Relaxed crystal structures

AlTaO4 (Pbcn), relaxed in r2SCANh:
{"group": "Pbcn", "cell": {"a": 4.464, "b": 11.256, "c": 4.746}, "sites": [["Al", "4c", 0, 0.0651, 0.25], ["Ta", "4c", 0, 0.332, 0.25], ["O", "8d", 0.2259, 0.1873, 0.0809], ["O", "8d", 0.233, 0.0573, 0.577]]}

TiSn2O6 (P42/mnm), relaxed in r2SCANh:
{"group": "P4_2/mnm", "cell": {"a": 4.688, "c": 9.349}, "sites": [["Ti", "2a", 0, 0, 0], ["Sn", "4e", 0, 0, 0.3338], ["O", "4f", 0.2972, 0.2972, 0], ["O", "8j", 0.3088, 0.3088, 0.3395]]}

BiInTe (P-3m1), relaxed in r2SCANh:
{"group": "P-3m1", "cell": {"a": 4.345, "c": 13.934}, "sites": [["In", "2c", 0, 0, 0.0999], ["Te", "2d", "1/3", "2/3", 0.1975], ["Bi", "2d", "1/3", "2/3", 0.5604]]}
